Relaxed structures: Zn2PbTe4

In Zn2PbTe4, a fraction x of the Pb atoms was replaced by Sn. Every composition used one cell of 14 atoms with 2 of these sites, and the atoms and the lattice relaxed.

Zn2PbTe4 (Fmm2), relaxed in r2SCAN (VASP):
{"group": "Fmm2", "cell": {"a": 8.515, "b": 8.529, "c": 12.574}, "sites": [["Pb", "4a", 0, 0, 0], ["Te", "8c", 0, 0.2121, 0.6269], ["Te", "8d", 0.212, 0, 0.3729], ["Zn", "8b", 0.25, 0.25, 0.2501]]}

Zn2PbTe4 (Fmm2), relaxed in PBEsol (VASP):
{"group": "Fmm2", "cell": {"a": 8.326, "b": 8.329, "c": 12.467}, "sites": [["Pb", "4a", 0, 0, 0.0002], ["Te", "8c", 0, 0.1963, 0.6255], ["Te", "8d", 0.1967, 0, 0.3744], ["Zn", "8b", 0.25, 0.25, 0.25]]}

Zn4SnPbTe8 (Amm2), relaxed in PBEsol (VASP):
{"group": "Amm2", "cell": {"a": 8.383, "b": 8.398, "c": 12.27}, "sites": [["Pb", "2b", 0.5, 0, 0.4983], ["Sn", "2a", 0, 0, 0.0024], ["Te", "4c", 0.1948, 0, 0.6209], ["Te", "4c", 0.281, 0, 0.1258], ["Te", "4d", 0, 0.2165, 0.3819], ["Te", "4e", 0.5, 0.2008, 0.8714], ["Zn", "8f", 0.2453, 0.2439, 0.7498]]}

Zn2SnTe4 (Fmm2), relaxed in r2SCAN (VASP):
{"group": "Fmm2", "cell": {"a": 8.653, "b": 8.657, "c": 12.122}, "sites": [["Sn", "4a", 0, 0, 0], ["Te", "8c", 0, 0.2287, 0.6234], ["Te", "8d", 0.2286, 0, 0.3764], ["Zn", "8b", 0.25, 0.25, 0.2501]]}

Zn2SnTe4 (Fmm2), relaxed in PBEsol (VASP):
{"group": "Fmm2", "cell": {"a": 8.483, "b": 8.49, "c": 12.036}, "sites": [["Sn", "4a", 0, 0, 0], ["Te", "8c", 0, 0.2203, 0.6216], ["Te", "8d", 0.22, 0, 0.3783], ["Zn", "8b", 0.25, 0.25, 0.25]]}
